Relaxed point defects in BP (P63mc)

Each is one defect in a periodic cell, named by the atoms that it adds and removes. Nearby atoms may have rearranged, and its site needn't be the most stable one. Unless it was free, the lattice is the bulk crystal's, which may come from another functional.

Cl in place of one P atom (B36ClP35, atomic moments summing to 0.9 μB), relaxed in r2SCAN:
72
Lattice="9.5742 0 0 4.7871 8.2915 0 0 0 10.5903" pbc="T T T"
B 6.394 1.841 0.011
B 4.793 4.604 0.01
B 7.988 4.597 0.01
B 11.177 4.603 0.012
B 9.582 7.368 0.003
B 12.775 7.368 0.011
Cl 9.74 1.715 1.778
P 6.352 1.847 1.992
P 3.207 1.854 1.965
P 4.785 4.61 1.991
P 7.968 4.621 1.993
P 11.171 4.626 1.993
P 6.391 7.347 1.965
P 9.581 7.367 1.982
P 12.758 7.368 1.992
B 1.712 0.865 2.627
B 4.772 0.927 2.645
B 11.189 6.447 2.644
B 7.976 6.459 2.642
B 3.187 3.692 2.651
B 6.382 3.688 2.658
B 4.786 6.463 2.651
B 7.655 0.761 2.793
B 9.575 4.074 2.806
P 1.586 0.934 4.609
P 4.787 0.928 4.623
P 7.944 0.915 4.648
P 3.19 3.695 4.631
P 6.385 3.688 4.639
P 9.571 3.735 4.646
P 4.783 6.456 4.631
P 7.98 6.453 4.624
P 11.177 6.45 4.627
B 3.186 1.847 5.278
B 6.369 1.849 5.315
B 9.561 1.855 5.259
B 4.787 4.608 5.296
B 7.966 4.617 5.316
B 11.174 4.613 5.315
B 6.379 7.373 5.278
B 9.575 7.372 5.287
B 12.763 7.37 5.313
P 3.201 1.846 7.261
P 6.381 1.849 7.286
P 9.578 1.844 7.253
P 4.791 4.607 7.28
P 7.974 4.609 7.286
P 11.18 4.611 7.285
P 6.388 7.364 7.26
P 9.582 7.369 7.272
P 12.771 7.365 7.285
B 1.612 0.918 7.9
B 4.794 0.923 7.94
B 7.985 0.924 7.932
B 3.199 3.687 7.946
B 9.582 3.689 7.933
B 4.795 6.451 7.945
B 7.988 6.452 7.94
B 6.387 3.69 7.957
B 11.178 6.453 7.952
P 1.654 0.893 9.869
P 4.806 0.918 9.921
P 7.983 0.91 9.919
P 3.201 3.687 9.927
P 6.391 3.685 9.937
P 9.592 3.697 9.919
P 4.795 6.447 9.926
P 7.997 6.441 9.92
P 11.18 6.45 9.931
B 9.632 1.81 10.435
B 3.21 1.84 10.579
B 6.396 7.355 10.578

Cl in place of one P atom (B36ClP35, charge -2, atomic moments summing to 0.8 μB), loosely relaxed in r2SCAN:
72
Lattice="9.5742 0 0 4.7871 8.2915 0 0 0 10.5903" pbc="T T T"
B 3.186 1.838 0.011
B 6.394 1.842 0.014
B 4.787 4.607 0.019
B 7.985 4.604 0.011
B 11.164 4.601 0.01
B 6.387 7.377 0.013
B 9.577 7.372 0.005
B 12.769 7.379 0.014
Cl 9.548 1.839 1.618
P 3.185 1.834 1.992
P 6.384 1.835 1.995
P 4.788 4.604 1.998
P 7.985 4.613 1.994
P 11.16 4.604 1.991
P 6.394 7.371 1.997
P 9.577 7.372 1.983
P 12.759 7.371 1.999
B 4.79 0.943 2.633
B 3.187 3.681 2.646
B 6.392 3.681 2.647
B 7.971 6.443 2.636
B 11.19 6.438 2.633
B 4.79 6.46 2.648
B 1.921 0.745 2.805
B 7.642 0.732 2.81
B 9.582 4.039 2.796
P 1.628 0.913 4.637
P 4.799 0.933 4.606
P 7.96 0.911 4.631
P 3.191 3.686 4.627
P 6.391 3.685 4.629
P 9.581 3.713 4.636
P 4.79 6.458 4.63
P 7.982 6.451 4.616
P 11.183 6.455 4.608
B 3.2 1.847 5.304
B 6.386 1.846 5.307
B 9.582 1.844 5.281
B 4.788 4.608 5.291
B 7.973 4.611 5.305
B 11.177 4.612 5.302
B 6.384 7.361 5.307
B 9.579 7.374 5.279
B 12.77 7.37 5.308
P 9.581 1.849 7.25
P 3.203 1.848 7.27
P 6.378 1.852 7.274
P 4.791 4.608 7.279
P 7.975 4.615 7.272
P 11.179 4.615 7.271
P 6.386 7.36 7.272
P 9.578 7.374 7.266
P 12.772 7.363 7.273
B 1.614 0.918 7.916
B 4.795 0.928 7.95
B 7.973 0.921 7.915
B 9.58 3.707 7.915
B 7.986 6.455 7.95
B 11.177 6.457 7.95
B 3.196 3.69 7.956
B 6.389 3.692 7.959
B 4.793 6.452 7.96
P 1.626 0.912 9.879
P 4.795 0.926 9.93
P 7.962 0.912 9.878
P 3.193 3.685 9.938
P 6.388 3.687 9.943
P 9.58 3.716 9.876
P 4.791 6.454 9.943
P 7.984 6.454 9.931
P 11.178 6.455 9.93
B 9.582 1.844 10.389

Cl in place of one P atom (B36ClP35, charge -4), loosely relaxed in r2SCAN:
72
Lattice="9.5742 0 0 4.7871 8.2915 0 0 0 10.5903" pbc="T T T"
B 3.194 1.838 0.021
B 6.408 1.842 0.023
B 4.8 4.602 0.032
B 7.99 4.595 0.023
B 11.173 4.595 0.019
B 6.389 7.371 0.026
B 9.584 7.367 0.011
B 12.785 7.376 0.022
Cl 9.532 1.845 1.601
P 3.199 1.818 2
P 6.404 1.834 1.991
P 4.799 4.599 1.998
P 7.996 4.609 1.997
P 11.164 4.602 2
P 6.402 7.37 2.002
P 9.59 7.366 1.983
P 12.78 7.371 1.996
B 4.802 0.938 2.628
B 3.19 3.671 2.648
B 6.404 3.678 2.646
B 7.982 6.436 2.636
B 11.201 6.43 2.627
B 4.801 6.456 2.648
B 1.965 0.721 2.834
B 7.622 0.706 2.841
B 9.591 4.098 2.832
P 1.635 0.911 4.63
P 4.798 0.922 4.594
P 7.968 0.906 4.64
P 3.188 3.677 4.628
P 6.405 3.679 4.632
P 9.592 3.718 4.631
P 4.8 6.452 4.633
P 7.992 6.452 4.602
P 11.182 6.45 4.592
B 3.201 1.842 5.31
B 6.394 1.842 5.312
B 9.589 1.84 5.313
B 4.797 4.6 5.295
B 7.98 4.607 5.311
B 11.185 4.609 5.31
B 6.389 7.357 5.311
B 9.583 7.37 5.277
B 12.78 7.363 5.31
P 9.588 1.841 7.245
P 3.208 1.847 7.27
P 6.386 1.848 7.271
P 4.8 4.601 7.275
P 7.975 4.609 7.269
P 11.191 4.608 7.271
P 6.389 7.351 7.266
P 9.587 7.371 7.26
P 12.784 7.356 7.267
B 1.624 0.91 7.925
B 7.978 0.913 7.921
B 9.59 3.701 7.921
B 4.8 0.923 7.957
B 3.2 3.685 7.971
B 6.395 3.687 7.97
B 4.798 6.444 7.969
B 7.996 6.452 7.954
B 11.183 6.453 7.956
P 1.638 0.907 9.875
P 4.801 0.918 9.93
P 7.969 0.907 9.874
P 3.195 3.679 9.943
P 6.4 3.684 9.948
P 9.59 3.714 9.871
P 4.803 6.447 9.946
P 11.184 6.45 9.928
P 7.993 6.45 9.928
B 9.585 1.837 10.393

Cl in place of one P atom (B36ClP35, charge -3, atomic moments summing to 0.4 μB), loosely relaxed in r2SCAN:
72
Lattice="9.5742 0 0 4.7871 8.2915 0 0 0 10.5903" pbc="T T T"
B 3.187 1.842 0.019
B 6.396 1.842 0.013
B 4.793 4.607 0.026
B 7.985 4.599 0.015
B 11.167 4.6 0.017
B 6.383 7.378 0.017
B 9.578 7.374 0.007
B 12.772 7.379 0.013
Cl 9.525 1.843 1.604
P 3.199 1.829 2.004
P 6.398 1.844 1.983
P 4.793 4.605 1.997
P 7.997 4.614 1.998
P 11.165 4.614 2.002
P 6.393 7.382 2.001
P 9.578 7.37 1.984
P 12.774 7.378 1.988
B 4.796 0.941 2.631
B 3.189 3.681 2.643
B 6.402 3.685 2.643
B 7.969 6.441 2.63
B 11.188 6.441 2.631
B 4.795 6.464 2.645
B 1.959 0.736 2.825
B 7.664 0.74 2.807
B 9.594 4.096 2.823
P 1.626 0.912 4.626
P 4.776 0.928 4.6
P 7.964 0.911 4.644
P 3.186 3.683 4.628
P 6.396 3.684 4.628
P 9.578 3.724 4.625
P 11.166 6.44 4.6
P 4.792 6.456 4.63
P 7.98 6.455 4.603
B 3.188 1.848 5.307
B 6.379 1.844 5.302
B 9.57 1.842 5.296
B 4.788 4.604 5.291
B 7.972 4.611 5.307
B 11.176 4.606 5.306
B 6.38 7.363 5.308
B 9.573 7.372 5.275
B 12.766 7.361 5.302
P 9.57 1.84 7.246
P 6.375 1.849 7.265
P 3.202 1.851 7.273
P 4.788 4.604 7.275
P 7.972 4.61 7.271
P 11.182 4.612 7.271
P 6.38 7.36 7.269
P 9.576 7.372 7.261
P 12.769 7.357 7.264
B 1.614 0.917 7.922
B 7.968 0.914 7.912
B 9.581 3.703 7.916
B 4.788 0.926 7.95
B 3.194 3.691 7.967
B 6.388 3.688 7.961
B 4.791 6.449 7.96
B 7.985 6.454 7.951
B 11.17 6.452 7.952
P 1.628 0.911 9.878
P 4.788 0.925 9.929
P 7.961 0.91 9.87
P 3.194 3.686 9.945
P 6.393 3.688 9.944
P 9.581 3.716 9.873
P 11.173 6.449 9.93
P 4.795 6.455 9.942
P 7.987 6.455 9.928
B 9.572 1.837 10.387

Cl in place of one P atom (B36ClP35, charge -1, atomic moments summing to 0.4 μB), loosely relaxed in r2SCAN:
72
Lattice="9.5742 0 0 4.7871 8.2915 0 0 0 10.5903" pbc="T T T"
B 3.189 1.84 0.009
B 6.387 1.841 0.008
B 4.788 4.607 0.014
B 7.984 4.602 0.007
B 11.167 4.605 0.009
B 6.384 7.377 0.007
B 9.575 7.371 0.003
B 12.766 7.374 0.007
Cl 9.53 1.815 1.656
P 3.2 1.84 1.993
P 6.377 1.84 1.989
P 4.792 4.608 1.995
P 7.985 4.616 1.992
P 11.172 4.613 1.993
P 6.395 7.37 1.992
P 9.574 7.37 1.984
P 12.758 7.366 1.99
B 4.791 0.934 2.644
B 3.196 3.686 2.649
B 6.395 3.682 2.65
B 7.97 6.443 2.638
B 11.182 6.445 2.642
B 4.79 6.464 2.651
B 1.92 0.757 2.792
B 7.695 0.763 2.767
B 9.591 4.037 2.787
P 1.629 0.912 4.638
P 4.793 0.93 4.618
P 7.961 0.913 4.637
P 3.193 3.687 4.631
P 6.39 3.687 4.631
P 9.58 3.719 4.637
P 7.979 6.45 4.622
P 11.178 6.449 4.618
P 4.791 6.455 4.631
B 3.2 1.848 5.306
B 6.38 1.848 5.304
B 9.575 1.844 5.26
B 4.786 4.607 5.293
B 7.973 4.611 5.306
B 11.178 4.611 5.306
B 6.384 7.363 5.306
B 9.577 7.371 5.284
B 12.768 7.365 5.303
P 9.578 1.847 7.25
P 3.203 1.848 7.275
P 6.378 1.848 7.275
P 4.79 4.608 7.281
P 7.975 4.613 7.277
P 11.18 4.613 7.276
P 6.386 7.363 7.276
P 9.576 7.372 7.27
P 12.769 7.364 7.274
B 1.612 0.92 7.916
B 4.793 0.925 7.948
B 7.977 0.921 7.913
B 9.58 3.701 7.917
B 7.985 6.454 7.948
B 11.174 6.454 7.948
B 3.198 3.69 7.953
B 6.388 3.689 7.954
B 4.792 6.453 7.953
P 1.623 0.912 9.885
P 4.791 0.924 9.929
P 7.958 0.91 9.881
P 3.195 3.687 9.937
P 6.388 3.687 9.938
P 9.58 3.713 9.885
P 4.791 6.453 9.936
P 7.983 6.453 9.93
P 11.175 6.452 9.929
B 9.574 1.839 10.403

Cl in place of one P atom (B36ClP35, charge +1, atomic moments summing to 0.5 μB), loosely relaxed in r2SCAN:
72
Lattice="9.5742 0 0 4.7871 8.2915 0 0 0 10.5903" pbc="T T T"
B 6.386 1.847 0.009
B 4.79 4.608 0.005
B 9.577 7.371 -0.001
B 12.771 7.371 0.009
Cl 9.72 1.93 1.872
P 6.354 1.84 1.988
P 3.217 1.853 1.971
P 4.788 4.606 1.987
P 7.957 4.61 1.967
P 11.192 4.623 1.97
P 6.376 7.348 1.966
P 12.748 7.348 1.989
P 9.578 7.372 1.98
B 1.776 0.838 2.69
B 4.779 0.923 2.656
B 3.195 3.687 2.657
B 6.381 3.678 2.658
B 9.591 3.874 2.684
B 11.167 6.441 2.657
B 4.78 6.452 2.658
B 7.989 6.455 2.653
B 7.665 0.744 2.777
P 1.611 0.916 4.639
P 4.794 0.926 4.634
P 7.943 0.901 4.644
P 3.195 3.688 4.634
P 6.382 3.683 4.636
P 9.576 3.698 4.637
P 4.785 6.451 4.636
P 7.984 6.451 4.634
P 11.176 6.451 4.634
B 3.198 1.845 5.297
B 6.376 1.846 5.318
B 9.564 1.835 5.251
B 4.787 4.606 5.297
B 7.97 4.608 5.293
B 11.174 4.609 5.296
B 6.381 7.36 5.294
B 9.577 7.371 5.295
B 12.766 7.361 5.317
P 3.201 1.847 7.275
P 6.382 1.849 7.29
P 9.579 1.846 7.255
P 4.79 4.608 7.279
P 7.976 4.61 7.273
P 11.178 4.613 7.274
P 6.385 7.366 7.274
P 9.579 7.373 7.276
P 12.771 7.367 7.288
B 1.607 0.924 7.916
B 4.794 0.925 7.945
B 7.988 0.928 7.937
B 3.198 3.69 7.941
B 6.388 3.691 7.946
B 9.581 3.696 7.915
B 4.794 6.451 7.947
B 7.986 6.454 7.936
B 11.175 6.455 7.944
P 1.635 0.913 9.898
P 4.8 0.923 9.924
P 7.977 0.921 9.934
P 3.201 3.691 9.921
P 6.385 3.688 9.926
P 9.586 3.726 9.896
P 4.791 6.45 9.927
P 7.988 6.455 9.917
P 11.177 6.462 9.923
B 9.606 1.863 10.423
B 3.205 1.846 10.584
B 7.977 4.61 10.58
B 11.18 4.616 10.583
B 6.386 7.368 10.58

Cl in place of one P atom (B70ClP69, charge +2), relaxed in r2SCAN:
140
Lattice="9.5742 5.5277 -5.2952 3.1914 11.0553 5.2952 11.1699 -2.7638 5.2952" pbc="T T T"
P 7.977 4.57 -3.328
P 11.171 4.569 -3.327
Cl 9.58 7.368 -3.328
B 6.367 3.676 -2.639
B 9.574 3.677 -2.636
B 7.799 6.344 -2.583
B 11.346 6.344 -2.585
P 1.628 0.9 -0.683
P 6.378 3.676 -0.661
P 9.574 3.676 -0.66
P 12.771 3.675 -0.662
P 15.951 3.679 -0.673
P 14.367 6.444 -0.662
P 12.77 9.212 -0.658
P 11.171 11.981 -0.663
P 7.954 6.433 -0.639
P 11.193 6.432 -0.64
P 9.573 9.237 -0.64
B 3.199 1.846 -0.007
B 6.382 1.837 0.002
B 9.573 1.835 -0.002
B 12.766 1.837 -0.001
B 4.787 4.606 0.004
B 7.975 4.589 0.009
B 11.171 4.588 0.007
B 14.362 4.604 0.002
B 17.543 4.61 -0.008
B 6.366 7.376 0.009
B 9.573 7.369 -0.034
B 12.779 7.374 0.01
B 15.955 7.372 0.002
B 7.964 10.142 0.007
B 11.181 10.142 0.009
B 14.363 10.134 0.004
B 12.767 12.895 0.002
P 4.791 -0.928 1.976
P 6.385 1.842 1.98
P 9.569 1.843 1.977
P 12.77 1.843 1.976
P 15.954 1.839 1.977
P 3.221 1.856 1.968
P 1.624 4.624 1.967
P 4.791 4.607 1.983
P 7.978 4.601 1.986
P 11.169 4.601 1.984
P 14.357 4.608 1.981
P 17.522 4.622 1.967
P 6.379 7.37 1.986
P 9.573 7.368 1.97
P 12.768 7.371 1.987
P 15.952 7.373 1.98
P 19.118 7.386 1.967
P 7.975 10.133 1.984
P 11.174 10.134 1.987
P 14.36 10.132 1.982
P 17.546 10.136 1.978
P 9.574 12.891 1.981
P 12.766 12.891 1.98
P 15.957 12.888 1.978
B 7.978 0.917 2.644
B 11.169 0.923 2.626
B 14.36 0.919 2.645
B 9.573 3.682 2.648
B 12.766 3.682 2.647
B 7.976 6.446 2.641
B 11.17 6.446 2.64
B 14.361 6.447 2.65
B 6.381 9.212 2.648
B 9.574 9.212 2.64
B 15.956 9.213 2.649
B 7.977 11.976 2.646
B 11.17 11.976 2.65
B 14.362 11.974 2.649
B 17.556 11.977 2.649
B 4.8 0.909 2.655
B 3.196 3.686 2.661
B 6.382 3.681 2.651
B 15.943 3.675 2.656
B 4.785 6.448 2.651
B 17.545 6.451 2.66
B 20.743 6.655 2.711
B 12.767 9.212 2.651
B 19.149 9.229 2.655
B 15.973 14.728 2.655
P 9.543 -1.863 4.611
P 7.972 0.922 4.622
P 14.367 0.923 4.623
P 11.17 0.957 4.612
P 6.381 3.684 4.629
P 9.571 3.69 4.625
P 12.764 3.691 4.624
P 15.949 3.682 4.634
P 4.788 6.445 4.629
P 7.979 6.447 4.625
P 11.168 6.448 4.623
P 14.359 6.446 4.628
P 17.546 6.449 4.635
P 3.191 9.204 4.622
P 6.387 9.204 4.625
P 9.574 9.208 4.623
P 12.765 9.21 4.628
P 15.957 9.212 4.628
P 19.145 9.218 4.634
P 7.984 11.969 4.624
P 11.169 11.972 4.628
P 14.362 11.973 4.627
P 17.554 11.974 4.627
P 20.738 11.971 4.622
B 11.17 -0.921 5.063
B 9.564 1.846 5.287
B 12.773 1.847 5.288
B 7.975 4.606 5.294
B 11.167 4.606 5.291
B 14.357 4.607 5.297
B 6.382 7.366 5.294
B 9.573 7.368 5.29
B 12.763 7.369 5.29
B 15.95 7.372 5.294
B 4.786 10.122 5.288
B 7.977 10.131 5.291
B 11.168 10.131 5.29
B 14.36 10.133 5.288
B 17.549 10.136 5.294
B 20.743 10.135 5.297
B 19.148 12.896 5.294
B 22.338 12.887 5.287
P 11.168 4.611 7.27
P 14.364 4.606 7.275
P 9.573 7.368 7.27
P 12.764 7.364 7.27
P 15.956 7.363 7.272
P 11.165 10.133 7.269
P 14.361 10.133 7.264
P 17.556 10.135 7.272
B 12.763 3.701 7.95
B 14.359 6.449 7.94
B 11.168 6.45 7.938
B 9.575 9.208 7.938
B 12.763 9.21 7.919
B 15.959 9.209 7.921

Cl in place of one P atom (B36ClP35, charge +1, atomic moments summing to 0.4 μB), loosely relaxed in HSE06:
72
Lattice="9.5742 0 0 4.7871 8.2915 0 0 0 10.5903" pbc="T T T"
B 6.385 1.847 0.008
B 4.79 4.608 0.005
B 12.77 7.37 0.008
Cl 9.732 1.936 1.875
P 6.356 1.842 1.987
P 3.222 1.852 1.97
P 4.786 4.605 1.987
P 7.957 4.609 1.965
P 11.193 4.628 1.969
P 6.375 7.348 1.965
P 12.752 7.348 1.988
P 9.577 7.372 1.979
B 1.767 0.845 2.685
B 4.783 0.924 2.655
B 3.193 3.687 2.658
B 6.381 3.679 2.66
B 9.593 3.862 2.68
B 11.17 6.444 2.655
B 4.781 6.451 2.661
B 7.989 6.455 2.652
B 7.658 0.74 2.785
P 1.61 0.915 4.641
P 4.794 0.926 4.633
P 3.195 3.688 4.635
P 6.382 3.684 4.638
P 9.576 3.699 4.639
P 4.786 6.45 4.639
P 7.985 6.452 4.633
P 11.176 6.451 4.633
P 7.942 0.901 4.651
B 3.198 1.844 5.296
B 6.375 1.847 5.318
B 9.565 1.836 5.254
B 4.787 4.606 5.299
B 7.97 4.609 5.292
B 11.174 4.609 5.295
B 6.382 7.36 5.294
B 9.577 7.371 5.293
B 12.766 7.359 5.318
P 3.201 1.847 7.273
P 6.382 1.847 7.29
P 9.578 1.846 7.258
P 4.79 4.608 7.281
P 7.976 4.611 7.273
P 11.178 4.613 7.273
P 6.385 7.366 7.274
P 9.579 7.373 7.274
P 12.77 7.367 7.29
B 1.608 0.924 7.914
B 4.794 0.924 7.944
B 7.987 0.927 7.939
B 3.197 3.69 7.94
B 6.388 3.69 7.946
B 9.581 3.697 7.914
B 4.793 6.452 7.947
B 7.987 6.455 7.934
B 11.175 6.455 7.943
P 1.634 0.914 9.895
P 4.799 0.922 9.922
P 7.977 0.922 9.936
P 3.201 3.692 9.921
P 6.385 3.689 9.926
P 9.586 3.725 9.893
P 4.79 6.45 9.927
P 7.988 6.455 9.915
P 11.177 6.461 9.921
B 9.606 1.862 10.434
B 3.204 1.846 10.583
B 7.977 4.609 10.579
B 11.179 4.616 10.582
B 6.385 7.368 10.579
B 9.576 7.371 10.588

Cl in place of one P atom (B36ClP35, atomic moments summing to 0.9 μB), loosely relaxed in HSE06:
72
Lattice="9.5742 0 0 4.7871 8.2915 0 0 0 10.5903" pbc="T T T"
B 6.397 1.842 0.011
B 4.791 4.604 0.007
B 7.989 4.594 0.009
B 11.176 4.603 0.009
B 9.58 7.368 0
B 12.775 7.368 0.006
Cl 9.74 1.724 1.78
P 3.209 1.849 1.967
P 6.353 1.849 1.993
P 4.781 4.61 1.988
P 7.966 4.621 1.993
P 11.175 4.629 1.991
P 6.393 7.349 1.966
P 9.58 7.369 1.98
P 12.761 7.365 1.988
B 1.702 0.87 2.624
B 4.775 0.928 2.645
B 11.191 6.449 2.64
B 7.976 6.459 2.641
B 3.185 3.689 2.652
B 6.379 3.69 2.659
B 4.789 6.462 2.651
B 7.648 0.754 2.799
B 9.576 4.082 2.809
P 1.584 0.935 4.61
P 4.792 0.929 4.624
P 3.19 3.69 4.632
P 6.383 3.69 4.64
P 7.981 6.449 4.623
P 4.788 6.455 4.632
P 11.174 6.453 4.623
P 7.942 0.912 4.653
P 9.573 3.738 4.652
B 3.188 1.843 5.278
B 6.37 1.852 5.318
B 9.558 1.857 5.26
B 4.784 4.608 5.297
B 7.964 4.615 5.318
B 11.178 4.617 5.314
B 6.382 7.373 5.277
B 9.573 7.372 5.286
B 12.764 7.364 5.312
P 3.201 1.844 7.26
P 6.379 1.848 7.289
P 9.58 1.842 7.255
P 4.79 4.606 7.281
P 7.975 4.609 7.288
P 11.18 4.611 7.285
P 6.389 7.364 7.259
P 9.58 7.37 7.271
P 12.771 7.365 7.283
B 1.615 0.916 7.901
B 4.794 0.922 7.942
B 7.985 0.923 7.931
B 3.198 3.686 7.945
B 9.583 3.689 7.932
B 4.796 6.452 7.943
B 7.988 6.453 7.94
B 11.178 6.453 7.949
B 6.387 3.69 7.957
P 1.651 0.894 9.867
P 4.808 0.92 9.923
P 7.984 0.91 9.917
P 3.201 3.685 9.927
P 6.391 3.686 9.937
P 9.593 3.693 9.916
P 4.798 6.446 9.925
P 7.996 6.439 9.922
P 11.178 6.451 9.929
B 9.632 1.808 10.446
B 3.208 1.838 10.58
B 6.396 7.357 10.578

Cl in place of one P atom (B36ClP35, charge -1, atomic moments summing to 0.4 μB), loosely relaxed in HSE06:
72
Lattice="9.5742 0 0 4.7871 8.2915 0 0 0 10.5903" pbc="T T T"
B 3.187 1.839 0.01
B 6.39 1.838 0.002
B 4.79 4.607 0.014
B 7.988 4.603 0.003
B 11.165 4.603 0.008
B 6.387 7.379 0.005
B 9.575 7.371 0.005
B 12.765 7.378 0.003
Cl 9.536 1.817 1.649
P 3.202 1.843 1.995
P 6.378 1.842 1.984
P 4.792 4.608 1.994
P 7.983 4.614 1.988
P 11.177 4.613 1.993
P 6.392 7.368 1.992
P 9.576 7.371 1.986
P 12.761 7.365 1.987
B 4.794 0.937 2.64
B 7.968 6.442 2.631
B 11.186 6.445 2.64
B 3.198 3.688 2.655
B 6.394 3.682 2.651
B 4.79 6.462 2.653
B 1.927 0.752 2.796
B 7.684 0.756 2.774
B 9.591 4.048 2.791
P 1.627 0.908 4.641
P 4.789 0.93 4.615
P 7.964 0.913 4.639
P 3.193 3.687 4.636
P 6.388 3.686 4.632
P 9.577 3.719 4.64
P 11.175 6.448 4.617
P 4.79 6.455 4.633
P 7.983 6.453 4.615
B 3.198 1.846 5.309
B 6.379 1.845 5.301
B 9.577 1.845 5.269
B 4.787 4.607 5.295
B 7.97 4.615 5.304
B 11.176 4.611 5.306
B 6.385 7.358 5.306
B 9.577 7.373 5.285
B 12.765 7.364 5.301
P 6.375 1.849 7.271
P 9.577 1.846 7.258
P 3.205 1.85 7.277
P 4.787 4.607 7.283
P 7.972 4.612 7.274
P 11.182 4.616 7.276
P 6.383 7.362 7.275
P 9.576 7.372 7.273
P 12.768 7.36 7.271
B 1.615 0.919 7.913
B 4.794 0.926 7.949
B 7.97 0.918 7.908
B 9.58 3.706 7.913
B 7.983 6.453 7.945
B 11.175 6.456 7.95
B 3.196 3.69 7.959
B 6.387 3.689 7.955
B 4.791 6.452 7.956
P 1.621 0.915 9.88
P 4.79 0.924 9.931
P 7.966 0.914 9.874
P 3.196 3.687 9.943
P 6.389 3.687 9.939
P 9.58 3.71 9.878
P 4.792 6.455 9.941
P 7.985 6.454 9.927
P 11.173 6.452 9.932
B 9.576 1.841 10.41

Cl in place of one P atom (B36ClP35, charge -2, atomic moments summing to 0.8 μB), loosely relaxed in HSE06:
72
Lattice="9.5742 0 0 4.7871 8.2915 0 0 0 10.5903" pbc="T T T"
B 3.184 1.837 0.01
B 6.396 1.842 0.01
B 4.789 4.607 0.019
B 7.989 4.603 0.008
B 11.162 4.601 0.009
B 6.388 7.381 0.01
B 9.576 7.37 0.005
B 12.77 7.381 0.011
Cl 9.552 1.837 1.615
P 3.188 1.836 1.993
P 6.386 1.834 1.994
P 4.787 4.604 1.997
P 7.983 4.612 1.993
P 11.164 4.604 1.992
P 6.393 7.368 1.997
P 9.58 7.373 1.983
P 12.759 7.372 1.998
B 4.792 0.945 2.629
B 6.391 3.679 2.647
B 7.972 6.442 2.629
B 11.193 6.438 2.629
B 4.788 6.46 2.649
B 3.189 3.681 2.651
B 1.929 0.74 2.81
B 7.631 0.724 2.822
B 9.582 4.05 2.801
P 1.629 0.913 4.642
P 4.798 0.929 4.602
P 7.957 0.91 4.639
P 3.188 3.685 4.632
P 6.39 3.686 4.63
P 9.581 3.715 4.641
P 4.791 6.455 4.632
P 7.983 6.453 4.61
P 11.179 6.457 4.604
B 3.203 1.845 5.305
B 6.381 1.847 5.306
B 9.583 1.845 5.286
B 4.786 4.606 5.293
B 7.971 4.614 5.302
B 11.177 4.616 5.303
B 6.385 7.359 5.306
B 9.577 7.373 5.28
B 12.769 7.365 5.306
P 9.579 1.849 7.256
P 3.204 1.851 7.271
P 6.376 1.85 7.272
P 4.79 4.608 7.282
P 7.971 4.615 7.27
P 11.182 4.615 7.271
P 6.384 7.359 7.271
P 9.579 7.376 7.267
P 12.77 7.363 7.271
B 1.617 0.916 7.91
B 7.97 0.919 7.912
B 9.579 3.711 7.91
B 7.985 6.455 7.946
B 11.177 6.456 7.95
B 4.794 0.929 7.951
B 3.196 3.69 7.96
B 6.388 3.69 7.959
B 4.791 6.452 7.961
P 1.624 0.914 9.871
P 4.795 0.925 9.933
P 7.967 0.915 9.873
P 3.193 3.686 9.944
P 6.39 3.688 9.943
P 9.582 3.713 9.869
P 4.794 6.454 9.944
P 7.984 6.454 9.928
P 11.178 6.455 9.932
B 9.583 1.845 10.398

Cl in place of one P atom (B36ClP35, charge -4), loosely relaxed in HSE06:
72
Lattice="9.5742 0 0 4.7871 8.2915 0 0 0 10.5903" pbc="T T T"
B 3.191 1.837 0.017
B 6.41 1.841 0.02
B 4.799 4.603 0.03
B 7.993 4.592 0.021
B 11.172 4.591 0.017
B 6.39 7.375 0.025
B 9.585 7.368 0.011
B 12.785 7.378 0.022
Cl 9.529 1.844 1.6
P 3.198 1.817 1.999
P 6.406 1.832 1.991
P 4.801 4.601 1.998
P 7.999 4.607 1.999
P 11.164 4.601 2
P 6.403 7.372 2.005
P 9.591 7.365 1.984
P 12.78 7.373 2
B 4.803 0.941 2.618
B 3.192 3.672 2.644
B 6.406 3.677 2.644
B 7.98 6.434 2.628
B 11.205 6.429 2.62
B 4.802 6.457 2.649
B 1.974 0.717 2.844
B 9.593 4.109 2.845
B 7.612 0.701 2.856
P 1.637 0.91 4.638
P 4.798 0.92 4.585
P 3.19 3.678 4.625
P 6.403 3.68 4.631
P 9.592 3.72 4.64
P 4.798 6.453 4.635
P 7.993 6.452 4.595
P 11.18 6.452 4.586
P 7.967 0.905 4.652
B 3.206 1.842 5.306
B 6.388 1.842 5.31
B 9.59 1.841 5.323
B 4.796 4.6 5.296
B 7.977 4.611 5.309
B 11.188 4.612 5.307
B 6.392 7.354 5.309
B 9.583 7.37 5.274
B 12.775 7.359 5.311
P 3.208 1.847 7.267
P 6.385 1.848 7.269
P 9.587 1.84 7.255
P 4.8 4.604 7.278
P 7.974 4.61 7.267
P 11.191 4.608 7.269
P 6.39 7.351 7.266
P 9.587 7.372 7.259
P 12.78 7.355 7.269
B 1.626 0.908 7.921
B 7.974 0.911 7.919
B 9.588 3.705 7.918
B 4.8 0.924 7.954
B 3.201 3.684 7.968
B 6.395 3.686 7.969
B 4.799 6.446 7.97
B 7.995 6.451 7.954
B 11.182 6.451 7.957
P 1.631 0.909 9.871
P 4.801 0.919 9.93
P 7.973 0.907 9.869
P 3.198 3.679 9.943
P 6.4 3.684 9.948
P 9.59 3.707 9.868
P 4.803 6.449 9.948
P 7.992 6.449 9.931
P 11.185 6.449 9.933
B 9.583 1.837 10.403
